Relaxed crystal structures

CdSe2O5 (C2/c), relaxed in HSE06:
{"group": "C2/c", "cell": {"a": 8.128, "b": 11.369, "c": 6.178, "beta": 118.15}, "sites": [["Cd", "4e", 0, 0.086, 0.25], ["Se", "8f", 0.1509, 0.3596, 0.1322], ["O", "4e", 0, 0.4147, 0.25], ["O", "8f", 0.1587, 0.0662, 0.6717], ["O", "8f", 0.197, 0.2227, 0.2303]]}

Pb2O(SO4) (C2/m), relaxed in HSE06:
{"group": "C2/m", "cell": {"a": 13.864, "b": 5.757, "c": 7.137, "beta": 114.92}, "sites": [["Pb", "4i", 0.0276, 0, 0.2686], ["Pb", "4i", 0.356, 0, 0.9047], ["S", "4i", 0.3284, 0, 0.3441], ["O", "4g", 0, 0.2472, 0], ["O", "4i", 0.2119, 0, 0.281], ["O", "4i", 0.3855, 0, 0.5713], ["O", "8j", 0.1434, 0.2911, 0.7424]]}
